Relaxed structures: amorphous SiO2/HfO2 with an oxide layer of 75% Sn and 25% Ta

Each slab has the added oxide between SiO2 below and HfO2 above. Learned potentials melted, quenched and relaxed it. DFT then relaxed only its middle, for up to 12 steps.

A slab (Hf24O113Si24Sn6Ta2), relaxed in r2SCAN:
169
Lattice="10.5 0 0 0 10.5 0 0 0 30" pbc="T T F"
O 3.506 0.895 5.478
O 6.03 0.002 5.606
O 0.724 1.404 5.629
O 8.492 1.073 5.706
O 3.828 8.836 5.917
Si 4.524 10.298 6.141
Si 2.151 1.126 6.361
Si 9.848 1.529 6.486
O 7.426 4.479 6.535
O 1.508 7.546 6.479
Si 7.138 0.727 6.551
O 4.62 3.964 6.591
O 1.972 4.996 6.688
O 9.909 5.659 6.769
O 9.697 3.078 6.892
Si 2.565 8.672 6.962
O 6.497 2.115 7.122
O 1.912 10.171 7.083
Si 6.124 3.7 7.194
Si 8.919 4.444 7.24
Si 0.924 6.165 7.153
O 2.488 2.455 7.257
Si 3.104 3.962 7.258
O 7.571 10.186 7.735
O 4.598 0.019 7.779
O 9.974 0.565 7.799
O 3.237 8.404 8.436
Si 8.942 10.105 8.617
O 6.092 4.233 8.737
O 3.309 4.565 8.723
O 0.801 6.593 8.722
O 8.658 4.427 8.859
O 9.435 8.549 8.851
Si 4.135 9.627 9.064
O 5.506 8.864 9.478
Si 4.724 4.711 9.58
Si 0.211 7.838 9.643
O 5.037 6.263 9.816
O 9.027 0.115 10.188
O 0.826 9.344 10.184
Si 8.895 4.241 10.427
O 3.584 10.333 10.409
Si 5.444 7.636 10.528
O 10.48 4.368 10.707
O 8.376 2.786 10.943
O 4.415 3.908 10.955
O 0.154 7.011 11.032
Si 10.297 10.228 11.114
O 6.931 7.667 11.153
O 8.169 5.392 11.264
O 2.26 5.277 11.498
O 4.192 8.006 11.533
Si 0.669 5.541 11.601
Si 3.909 9.572 11.846
O 10.333 1.393 12.104
Si 3.2 4.053 12.053
O 2.347 2.656 12.18
Si 7.423 6.491 12.16
Si 8.733 2.002 12.308
O 10.349 9.43 12.52
O 5.29 10.104 12.474
O 7.747 0.75 12.573
O 6.048 5.859 12.646
O 2.554 9.781 12.735
O 0.172 5.412 13.117
O 8.273 7.136 13.335
Si 6.459 0.229 13.423
O 3.724 4.391 13.539
Si 1.167 9.294 13.482
O 8.664 3.017 13.567
Sn 1.397 1.913 13.729
O 5.689 1.566 13.964
O 1.171 7.804 14.023
Sn 4.973 5.694 14.225
Sn 9.93 6.821 14.316
O 0.942 0.044 14.549
O 4.094 7.41 14.539
O 6.917 9.787 14.645
O 0.331 2.969 14.942
Si 9.338 3.529 14.964
O 2.862 2.136 15.053
O 9.202 5.15 15.289
Ta 4.507 1.374 15.408
O 6.252 4.941 15.435
O 9.535 8.396 15.559
O 4.161 10.104 15.599
Ta 3.75 8.194 16.234
O 8.554 3.01 16.306
Hf 7.626 8.946 16.352
O 1.944 8.784 16.543
Sn 0.27 9.755 16.584
O 5.551 2.064 16.727
O 5.689 8.087 16.713
O 8.923 0.11 16.782
Sn 7.623 4.972 16.838
O 3.156 6.618 17.051
O 8.016 7.009 17.086
O 0.699 0.873 17.72
Hf 9.255 1.861 18.009
O 6.402 4.197 18.253
O 3.713 1.044 18.431
O 8.828 4.859 18.43
O 0.101 8.741 18.428
O 3.832 8.85 18.374
O 7.292 9.215 18.421
O 0.34 3.169 18.485
O 3.582 3.542 18.494
O 0.361 6.297 18.473
O 7.367 1.629 18.74
Hf 5.416 2.364 18.714
Sn 2.05 2.151 18.794
Hf 2.147 7.257 18.773
Hf 5.656 7.739 18.8
Hf 9.068 7.193 18.982
O 4.191 6.494 19.377
O 7.049 6.582 19.559
O 9.332 0.711 19.775
Hf 0.175 4.701 19.939
Hf 7.489 4.655 20.042
Hf 3.782 10.13 19.975
Hf 7.374 10.418 20.044
Hf 3.662 4.732 20.099
Hf 0.313 9.925 20.081
O 1.933 0.656 20.192
O 5.503 0.814 20.162
O 1.954 5.834 20.198
O 2.088 8.63 20.405
O 2.001 3.377 20.52
O 9.035 3.392 20.539
O 5.536 3.645 20.491
O 9.024 8.739 20.498
O 5.554 8.841 20.47
O 9.23 5.998 20.568
O 0.306 4.611 22.158
O 3.791 4.612 22.158
O 7.295 4.611 22.154
O 0.304 9.862 22.162
O 3.799 9.86 22.166
O 7.303 9.861 22.168
O 0.305 2.084 22.36
O 3.802 2.084 22.359
O 7.307 2.086 22.356
O 0.299 7.336 22.353
O 3.798 7.335 22.359
O 7.3 7.335 22.35
Hf 2.053 3.202 22.646
Hf 5.553 3.201 22.64
Hf 9.056 3.199 22.643
Hf 2.049 8.453 22.647
Hf 5.55 8.452 22.65
Hf 9.051 8.453 22.646
Hf 0.305 0.613 23.75
Hf 3.804 0.615 23.749
Hf 7.305 0.618 23.749
Hf 0.299 5.866 23.743
Hf 3.796 5.863 23.744
Hf 7.298 5.865 23.739
O 2.049 4.572 24.12
O 5.546 4.572 24.109
O 9.049 4.574 24.11
O 2.051 9.821 24.121
O 5.553 9.822 24.123
O 9.058 9.822 24.119
O 2.055 1.764 24.177
O 5.556 1.764 24.169
O 9.054 1.765 24.176
O 2.045 7.015 24.173
O 5.551 7.012 24.171
O 9.046 7.014 24.17

A slab (Hf24O113Si24Sn6Ta2), relaxed in r2SCAN:
169
Lattice="10.5 0 0 0 10.5 0 0 0 29" pbc="T T F"
O 4.682 3.587 5.082
O 3.889 1.062 5.166
O 7.399 4.626 5.194
O 5.248 6.187 5.16
O 4.439 8.883 5.256
O 2.062 2.992 5.519
O 0.279 1.008 5.599
Si 5.783 4.693 5.577
Si 3.622 2.554 5.805
O 9.86 3.636 5.77
O 9.553 6.292 5.928
O 8.658 9.953 5.855
Si 5.192 7.603 5.954
Si 4.602 10.347 5.963
O 6.201 0.14 6.131
Si 0.587 2.57 6.091
Si 8.778 4.847 6.095
O 6.732 8.081 6.231
O 0.325 8.695 6.366
Si 10.162 10.208 6.396
Si 7.301 9.563 6.634
Si 10.303 7.266 7.02
O 5.727 4.439 7.17
O 4.367 7.405 7.325
O 3.867 2.398 7.425
O 4.069 10.345 7.509
O 8.222 4.952 7.641
O 1.017 6.368 7.636
O 0.714 2.523 7.706
O 10.142 0.188 7.95
O 7.586 9.566 8.236
Si 6.739 4.906 8.328
O 9.318 7.638 8.264
Si 4.22 1.172 8.451
Si 10.347 1.604 8.717
Si 4.479 6.776 8.798
O 8.922 2.355 8.883
O 5.969 6.156 8.88
O 3.179 5.844 9.03
O 5.634 1.53 9.146
Si 1.606 6.302 9.17
Si 8.444 8.634 9.223
O 6.985 3.948 9.577
O 3.186 0.897 9.662
O 0.658 5.269 9.963
O 1.662 7.694 10.01
Si 8.194 3.039 10.142
O 7.491 7.713 10.127
O 0.286 1.21 10.224
O 4.768 7.667 10.173
O 9.115 9.645 10.267
Si 5.811 1.789 10.756
O 7.395 1.943 11.048
Si 6.156 7.38 10.996
O 9.193 3.881 11.064
Si 10.133 0.03 11.155
Si 3.446 0.43 11.214
O 5.025 3.125 11.268
Si 10.29 5.044 11.33
O 5.067 0.555 11.488
Si 1.855 8.415 11.484
O 3.164 9.368 11.46
O 6.577 5.845 11.611
O 0.685 9.478 11.675
O 9.544 6.421 11.765
O 2.582 1.497 12.057
O 3.876 5.843 12.432
O 6.435 8.157 12.408
O 9.445 0.661 12.471
O 0.812 4.512 12.451
Sn 5.305 4.586 12.468
O 1.748 7.421 12.732
Sn 8.158 7.226 12.873
Sn 2.166 5.603 13.335
O 8.909 8.835 13.629
Si 8.811 10.443 13.793
O 7.289 0.571 13.858
Sn 2.446 1.791 13.965
O 4.721 1.85 14.045
O 3.094 3.838 14.24
O 1.917 10.422 14.254
O 5.944 4.373 14.366
Si 5.882 0.817 14.574
O 8.351 6.118 14.553
O 5.15 9.893 14.842
O 0.795 2.726 14.869
O 1.319 5.586 15.14
O 9.608 0.25 15.164
Hf 4.663 3.259 15.736
Sn 7.435 4.932 15.72
Sn 0.828 9.897 15.769
O 3.64 7.423 15.919
O 6.167 1.671 15.958
Ta 1.549 3.95 16.037
O 2.972 2.131 16.051
O 0.303 8.121 16.433
Ta 4.548 9.009 16.375
O 3.303 4.62 16.743
O 2.849 9.904 16.749
O 6.222 8.092 16.792
O 6.252 3.965 16.893
O 0.244 4.646 17.312
O 0.872 0.636 17.35
O 8.259 5.711 17.457
Hf 10.196 6.756 17.644
O 5.09 0.079 17.69
Hf 3.314 6.501 17.654
O 8.478 2.904 17.774
O 8.283 0.431 17.89
Hf 2.912 1.15 17.892
Hf 6.665 1.751 17.995
O 4.573 2.626 18.148
O 5.158 5.876 18.124
O 1.656 2.77 18.344
Hf 6.85 7.067 18.349
Hf 10.019 1.667 18.371
O 4.041 8.225 18.439
O 1.493 6.496 18.478
O 8.832 7.981 18.547
Hf 8.418 4.24 19.382
Hf 5.06 4.277 19.352
Hf 1.186 4.484 19.374
Hf 4.882 9.672 19.501
Hf 8.291 9.697 19.45
O 6.71 3.082 19.587
O 3.169 5.071 19.721
O 9.957 5.678 19.749
O 6.568 8.456 19.691
O 3.288 0.442 19.778
O 6.574 0.467 19.826
O 10.081 3.136 19.793
O 9.933 0.358 19.872
O 6.791 5.591 19.885
O 1.363 4.436 21.533
O 4.861 4.436 21.532
O 8.357 4.438 21.535
O 1.372 9.687 21.529
O 4.873 9.686 21.533
O 8.368 9.688 21.529
O 1.365 1.716 21.722
O 4.866 1.714 21.73
O 8.365 1.718 21.726
O 1.366 6.965 21.727
O 4.868 6.965 21.729
O 8.367 6.966 21.728
Hf 3.115 0.602 22.012
Hf 6.616 0.602 22.016
Hf 10.115 0.603 22.008
Hf 3.116 5.852 22.013
Hf 6.615 5.851 22.017
Hf 10.115 5.852 22.015
Hf 1.363 3.187 23.116
Hf 4.862 3.189 23.118
Hf 8.362 3.188 23.119
Hf 1.369 8.44 23.114
Hf 4.87 8.439 23.119
Hf 8.369 8.439 23.116
O 3.11 2.044 23.538
O 6.614 2.041 23.544
O 10.115 2.04 23.54
O 3.111 4.487 23.49
O 6.606 4.484 23.493
O 10.108 4.484 23.489
O 3.118 7.295 23.538
O 6.62 7.291 23.544
O 10.119 7.293 23.543
O 3.12 9.738 23.49
O 6.621 9.735 23.492
O 10.118 9.735 23.482

A slab (Hf24O113Si24Sn6Ta2), relaxed in r2SCAN:
169
Lattice="10.5 0 0 0 10.5 0 0 0 30" pbc="T T F"
O 6.337 0.711 5.544
O 6.951 3.549 5.474
O 4.456 2.57 5.845
O 8.089 6.135 5.8
O 9.718 8.455 5.857
Si 6.037 2.273 5.986
O 7.079 8.586 6.026
O 1.895 8.942 6.008
O 0.237 0.528 6.151
Si 7.242 4.876 6.447
Si 8.378 7.651 6.392
O 2.039 2.406 6.481
O 3.613 6.975 6.536
Si 0.393 9.435 6.45
O 4.548 9.423 6.516
Si 6.135 9.835 6.466
O 5.799 5.492 6.84
Si 3.227 8.515 6.864
O 9.952 2.892 6.972
Si 0.662 1.818 7.057
Si 3.451 2.865 7.101
O 3.433 4.455 7.383
Si 4.321 5.8 7.406
O 6.229 2.314 7.583
O 8.01 4.345 7.791
O 8.595 7.397 7.98
O 6.647 10.227 7.963
O 0.296 9.447 8.063
Si 8.977 3.139 8.255
O 2.76 8.645 8.438
O 3.767 2.085 8.518
Si 6.831 1.205 8.584
O 0.946 1.65 8.668
O 8.358 1.677 8.686
O 4.397 6.359 8.903
Si 1.286 8.733 9.125
O 0.512 7.299 9.302
Si 9.368 7.264 9.413
O 9.876 3.533 9.559
Si 0.629 2.598 9.938
O 6.131 1.061 10.029
Si 3.36 2.475 10.056
O 2.02 3.418 10.138
Si 5.176 6.908 10.188
O 5.595 8.523 10.209
O 8.559 8.464 10.221
O 9.269 5.966 10.395
O 6.749 6.496 10.424
O 1.351 9.535 10.52
O 3.005 1.072 10.828
O 4.55 3.282 10.8
Si 7.082 8.095 10.807
O 0.425 1.528 11.144
Si 1.614 0.397 11.365
O 4.404 6.498 11.521
Sn 5.883 2.124 11.638
O 7.775 2.443 11.805
Si 9.57 5.826 11.975
O 0.133 4.57 12.278
O 7.127 8.448 12.383
O 10.026 7.264 12.59
O 2.523 5.431 12.736
O 8.311 5.259 12.832
O 1.589 0.046 12.941
Si 4.016 5.953 12.961
O 4.788 1.615 13.187
O 2.033 2.898 13.199
Sn 8.602 3.367 13.303
Si 1.451 4.388 13.256
Sn 8.719 8.426 13.495
O 4.97 4.798 13.609
O 3.922 7.178 14.019
O 8.92 10.271 14.054
Sn 1.279 1.452 14.276
O 9.855 2.244 14.282
O 6.996 3.268 14.41
Si 4.579 1.508 14.767
O 1.033 4.686 14.782
Si 5.76 4.159 14.895
O 8.402 7.557 15.197
O 5.512 0.347 15.348
O 3.064 1.235 15.392
O 1.94 8.818 15.418
O 4.815 2.955 15.603
Ta 3.473 7.798 15.738
Sn 9.024 0.575 15.852
O 0.541 0.827 16.026
O 6.106 5.264 15.981
O 5.423 7.896 16.236
O 0.213 6.731 16.276
Si 9.405 7.635 16.48
Ta 0.924 4.996 16.678
O 9.97 9.164 16.699
O 8.35 2.172 16.765
O 2.873 6.414 16.811
Hf 5.58 9.799 17.01
O 7.626 10.163 17.044
O 2.263 3.621 17.098
O 9.815 4.276 17.116
Hf 1.48 9.808 17.135
O 3.547 9.241 17.192
Hf 6.561 6.488 17.441
Sn 3.538 2.263 17.65
O 8.45 7.07 17.653
O 4.945 0.84 18.249
Hf 8.461 3.306 18.314
O 2.058 1.066 18.41
O 6.979 4.717 18.583
O 1.133 5.594 18.574
O 1.327 8.375 18.575
O 6.432 8.679 18.586
O 4.972 6.471 18.74
Hf 2.869 6.866 18.945
O 9.969 0.313 18.953
Hf 8.072 10.051 19.053
O 4.562 3.076 19.222
O 7.546 1.577 19.281
O 10.087 3.275 19.634
Hf 0.761 1.444 19.971
Hf 5.768 1.602 20.144
O 3.237 5.242 20.099
O 3.646 8.315 20.071
O 8.933 8.601 20.076
Hf 5.321 4.871 20.155
Hf 1.05 4.74 20.331
Hf 5.527 8.245 20.346
Hf 0.331 8.554 20.33
O 6.492 10.147 20.689
O 1.825 2.991 20.831
O 1.255 6.771 20.805
O 6.471 3.293 20.881
O 6.418 6.542 20.859
O 1.325 10.215 20.86
O 0.161 1.406 22.464
O 5.41 1.406 22.471
O 0.161 4.907 22.465
O 5.411 4.906 22.471
O 0.162 8.405 22.466
O 5.412 8.405 22.47
O 2.689 1.401 22.666
O 7.937 1.401 22.666
O 2.689 4.901 22.664
O 7.938 4.902 22.665
O 2.69 8.401 22.662
O 7.939 8.4 22.666
Hf 1.576 3.151 22.949
Hf 1.576 6.651 22.948
Hf 1.577 10.151 22.95
Hf 6.825 3.151 22.954
Hf 6.825 6.651 22.954
Hf 6.826 10.15 22.955
Hf 9.414 1.4 24.05
Hf 4.162 1.4 24.055
Hf 4.161 4.9 24.055
Hf 9.413 4.901 24.051
Hf 4.161 8.399 24.053
Hf 9.414 8.399 24.052
O 0.208 3.152 24.421
O 5.457 3.153 24.429
O 0.209 6.654 24.423
O 5.457 6.654 24.428
O 0.208 10.155 24.422
O 5.457 10.153 24.427
O 3.016 3.152 24.477
O 8.268 3.151 24.477
O 8.268 6.65 24.479
O 3.016 6.651 24.476
O 3.017 10.151 24.477
O 8.269 10.15 24.478

A slab (Hf24O113Si24Sn6Ta2), relaxed in r2SCAN:
169
Lattice="10.5 0 0 0 10.5 0 0 0 29" pbc="T T F"
O 7.549 8.555 5.024
O 9.002 6.321 5.205
O 10.416 8.448 5.161
O 5.518 10.246 5.368
O 6.22 2.295 5.556
Si 8.935 7.883 5.565
O 3.552 1.296 5.665
O 8.865 1.651 5.749
O 2.024 6.709 5.818
O 2.268 9.375 5.777
O 0.997 1.225 5.894
Si 5.123 1.172 6.046
O 8.237 4.099 6.015
O 0.493 4.634 5.964
Si 1.264 8.144 6.064
Si 6.49 9.203 6.103
Si 9.44 5.14 6.234
Si 2.34 0.419 6.3
Si 7.66 2.62 6.268
Si 10.136 1.412 6.719
Si 1.809 5.321 6.684
O 3.163 4.462 6.986
O 5.609 8.139 6.958
O 8.773 8.165 7.174
O 7.305 10.165 7.151
O 9.89 0.076 7.597
O 0.75 8.021 7.614
O 5.156 1.197 7.684
O 10.246 2.674 7.747
O 9.471 5.821 7.711
O 2.434 0.303 7.909
O 7.465 2.416 7.872
Si 8.641 9.618 7.875
O 1.423 5.681 8.237
O 5.323 3.706 8.384
Si 4.047 4.688 8.378
O 4.529 6.225 8.39
Si 0.167 6.698 8.41
Si 5.025 7.752 8.434
Si 6.013 2.256 8.581
O 3.753 8.69 8.851
Si 2.87 9.986 9.265
Si 10.281 2.606 9.403
O 8.529 9.283 9.434
O 6.149 8.056 9.571
O 3.189 4.382 9.681
O 9.156 1.519 9.769
O 1.359 2.42 9.838
O 10.376 6.989 9.915
O 1.492 9.655 10.079
O 5.94 1.817 10.154
O 3.869 0.265 10.275
O 9.84 3.903 10.36
Si 7.396 8.611 10.408
Si 2.442 3.355 10.645
Si 4.675 1.349 11.149
O 8.074 7.344 11.165
Si 9.674 7.215 11.325
O 3.596 2.535 11.398
O 7.223 9.844 11.442
Sn 8.596 0.771 11.476
Si 0.893 9.741 11.605
O 1.589 4.256 11.698
Si 10.482 4.348 11.777
O 10.493 0.552 11.92
O 10.276 8.559 11.921
O 10.012 5.873 12.178
O 5.229 0.921 12.595
O 2.103 9.591 12.606
O 7.856 2.041 12.7
O 10.13 3.702 13.241
Si 5.432 0.34 14.118
O 6.737 4.302 14.102
O 1.151 7.125 14.146
O 6.796 9.891 14.171
Sn 8.372 3.076 14.268
Hf 2.584 8.763 14.338
O 3.941 7.402 14.395
Sn 0.25 5.521 14.533
O 8.608 7.149 14.505
O 4.103 10.11 14.59
O 3.452 2.736 14.8
Ta 8.277 8.976 14.934
O 9.833 9.968 15.044
O 5.915 1.523 15.225
O 9.166 4.703 15.376
O 1.224 1.567 15.521
Sn 5.163 3.427 15.517
Sn 7.439 5.779 15.534
O 1.389 4.317 15.698
O 4.327 5.169 15.741
O 8.518 1.8 15.786
Si 2.191 2.837 15.789
O 6.145 7.256 15.859
Ta 4.141 6.976 16.233
O 2.361 8.342 16.277
O 6.859 4.07 16.494
Sn 10.229 0.895 16.59
O 7.968 8.91 16.683
Hf 6.899 1.304 17.305
O 2.642 3.007 17.356
O 4.571 8.469 17.455
O 5.225 2.671 17.627
O 10.486 2.874 17.734
O 2.748 6.242 17.66
O 7.87 6.216 17.653
O 0.21 6.341 17.801
O 0.406 9.747 17.76
O 8.733 0.548 17.961
Hf 1.378 4.524 18.043
O 5.357 6.133 17.995
Hf 1.485 7.99 18.047
Hf 6.553 8.008 17.953
O 6.156 10.154 18.081
Hf 6.678 4.496 18.479
O 7.534 2.601 18.69
O 3.025 0.754 18.93
Hf 3.903 2.514 19.232
Hf 9.269 6.414 19.287
O 8.19 8.214 19.287
Hf 4.361 9.834 19.29
Hf 9.399 2.853 19.409
Hf 3.96 6.253 19.435
O 2.888 8.137 19.448
Hf 9.553 9.781 19.364
O 2.829 4.433 19.452
O 8.217 4.73 19.7
O 0.173 4.553 19.754
O 5.474 7.991 19.848
O 0.174 8.056 19.794
O 5.296 1.132 19.931
O 10.35 1.092 19.933
O 5.296 4.495 19.902
O 4.185 2.814 21.505
O 9.437 2.818 21.495
O 4.186 6.311 21.505
O 9.438 6.31 21.495
O 4.19 9.811 21.503
O 9.441 9.81 21.495
O 1.465 2.806 21.697
O 6.712 2.81 21.7
O 1.465 6.306 21.699
O 6.714 6.309 21.701
O 1.467 9.807 21.694
O 6.715 9.809 21.696
Hf 0.355 1.055 21.979
Hf 5.602 1.058 21.989
Hf 0.351 4.556 21.982
Hf 5.6 4.56 21.99
Hf 0.354 8.055 21.98
Hf 5.603 8.059 21.988
Hf 2.936 2.805 23.089
Hf 8.19 2.809 23.083
Hf 2.937 6.305 23.089
Hf 8.191 6.307 23.084
Hf 2.937 9.805 23.087
Hf 8.191 9.807 23.081
O 9.485 1.061 23.449
O 1.79 1.054 23.51
O 4.233 1.059 23.46
O 7.045 1.058 23.51
O 1.79 4.554 23.512
O 4.23 4.56 23.463
O 7.043 4.559 23.513
O 9.483 4.561 23.456
O 1.79 8.057 23.511
O 4.232 8.058 23.46
O 7.044 8.06 23.511
O 9.485 8.058 23.451

A slab (Hf24O113Si24Sn6Ta2), relaxed in r2SCAN:
169
Lattice="10.5 0 0 0 10.5 0 0 0 29" pbc="T T F"
O 5.884 4.93 5.033
O 6.747 2.186 5.119
O 7.482 9.965 5.185
O 4.007 6.961 5.317
O 6.456 7.503 5.331
O 4.28 2.982 5.482
O 2.08 8.963 5.525
O 2.395 1.121 5.601
Si 5.82 3.424 5.689
O 1.711 3.65 5.685
O 1.597 6.34 5.654
Si 5.43 6.338 5.76
Si 7.099 0.85 5.985
Si 2.645 7.499 6.007
O 8.898 7.745 6.044
Si 7.484 8.54 5.997
Si 2.865 2.581 6.122
O 9.919 5.189 6.104
Si 1.023 4.974 6.296
Si 1.762 10.338 6.356
O 0.201 0.15 6.685
O 5.765 0.5 6.885
Si 9.241 6.435 6.934
O 8.332 1.097 7.005
O 6.34 3.605 7.23
O 5.428 6.012 7.375
O 7.07 8.876 7.545
O 7.943 5.783 7.625
O 2.886 7.628 7.611
O 3.097 2.569 7.721
Si 9.657 0.679 7.816
O 2.472 10.2 7.799
O 1.308 4.886 7.898
Si 6.574 5.019 8.012
O 10.321 6.966 8.055
Si 6.027 9.979 8.136
Si 3.154 8.936 8.533
O 10.076 2.051 8.61
O 4.735 9.194 8.663
O 9.533 10.02 8.889
Si 0.42 5.754 9.002
O 6.628 0.333 9.349
Si 2.893 2.346 9.341
O 9.892 4.56 9.447
O 6.505 4.841 9.596
Si 0.005 3.076 9.746
O 1.613 3.192 9.864
O 2.64 0.887 10.043
O 2.487 8.793 9.987
O 4.25 2.839 10.067
O 0.882 6.369 10.453
Si 9.53 9.842 10.486
O 9.026 8.325 10.673
Si 2.104 10.1 10.87
Si 6.831 0.237 10.954
O 0.499 10.148 11.1
O 8.448 0.326 11.213
O 9.885 2.588 11.158
Si 6.675 5.002 11.197
Si 4.904 2.672 11.546
O 6.351 9.333 11.546
O 6.045 1.508 11.587
O 8.124 4.495 11.674
O 6.526 6.507 11.701
O 5.557 4.091 11.914
Si 0.469 6.245 12.032
Sn 7.723 7.965 12.078
Si 9.377 3.679 12.229
O 2.825 9.934 12.306
O 0.139 4.687 12.398
O 3.802 2.321 12.691
O 9.723 7.05 12.809
O 1.675 6.803 13.026
Sn 3.644 0.609 13.589
O 8.941 2.9 13.589
O 7.599 8.598 13.906
O 5.378 0.201 14.368
Sn 0.564 7.111 14.623
O 2.137 0.749 14.863
O 6.101 3.629 14.951
O 9.56 10.037 15.046
Sn 7.932 3.018 15.217
O 0.683 5.165 15.202
Si 8.504 8.79 15.183
O 9.428 7.529 15.614
Hf 0.481 0.624 15.791
O 10.243 2.471 15.903
O 1.62 8.237 16.041
O 8.623 4.668 16.294
Sn 5.747 10.414 16.265
O 7.448 1.478 16.403
Sn 4.876 3.403 16.45
O 7.399 9.021 16.394
O 3.458 4.726 16.459
O 4.317 8.976 16.526
Ta -0.001 4.272 16.615
O 4.385 1.476 16.753
Ta 2.793 8.522 17.502
O 1.104 0.34 17.681
O 0.757 5.707 17.802
O 1.244 3.247 18.005
O 6.328 3.597 17.976
O 6.504 6.776 18.235
O 8.986 6.823 18.23
O 3.487 6.912 18.175
O 9.021 10.244 18.171
O 6.343 10.373 18.244
O 9.039 3.28 18.269
O 3.756 3.248 18.434
Hf 2.711 5.002 18.352
Hf 2.767 1.499 18.489
Hf 7.978 1.481 18.482
Hf 7.859 5.124 18.489
Hf 7.864 8.491 18.455
O 3.399 10.11 18.548
O 1.361 8.427 19.125
Hf 0.08 10.201 19.522
Hf 0.039 6.738 19.576
Hf 0.041 3.276 19.752
Hf 5.305 3.302 19.785
Hf 5.187 6.829 19.759
Hf 5.076 10.132 19.842
O 9.531 1.467 19.892
O 9.404 5.031 19.942
O 4.188 5.098 19.881
O 4.247 1.486 19.998
O 9.474 8.534 19.972
O 1.537 1.525 20.109
O 6.829 1.742 20.1
O 1.492 5.01 20.143
O 6.732 8.598 20.132
O 6.744 4.961 20.176
O 4.165 8.435 20.244
O 0.429 3.28 21.811
O 5.68 3.279 21.805
O 0.431 6.778 21.8
O 5.682 6.78 21.798
O 0.432 10.292 21.8
O 5.684 10.29 21.803
O 2.953 3.279 22.005
O 8.205 3.283 22.008
O 2.953 6.776 21.989
O 8.204 6.784 21.996
O 2.957 10.283 21.991
O 8.207 10.286 21.999
Hf 1.837 1.53 22.29
Hf 7.089 1.533 22.293
Hf 1.837 5.027 22.29
Hf 7.089 5.032 22.287
Hf 1.841 8.53 22.278
Hf 7.092 8.534 22.286
Hf 4.425 3.277 23.387
Hf 9.673 3.282 23.394
Hf 4.422 6.777 23.377
Hf 9.673 6.783 23.383
Hf 4.423 10.279 23.382
Hf 9.677 10.283 23.385
O 0.465 8.534 23.745
O 5.713 8.53 23.749
O 0.465 1.529 23.764
O 3.274 1.525 23.817
O 5.713 1.531 23.762
O 8.525 1.532 23.821
O 0.464 5.034 23.761
O 3.275 5.032 23.813
O 5.713 5.031 23.754
O 8.523 5.037 23.815
O 3.274 8.527 23.803
O 8.526 8.533 23.814
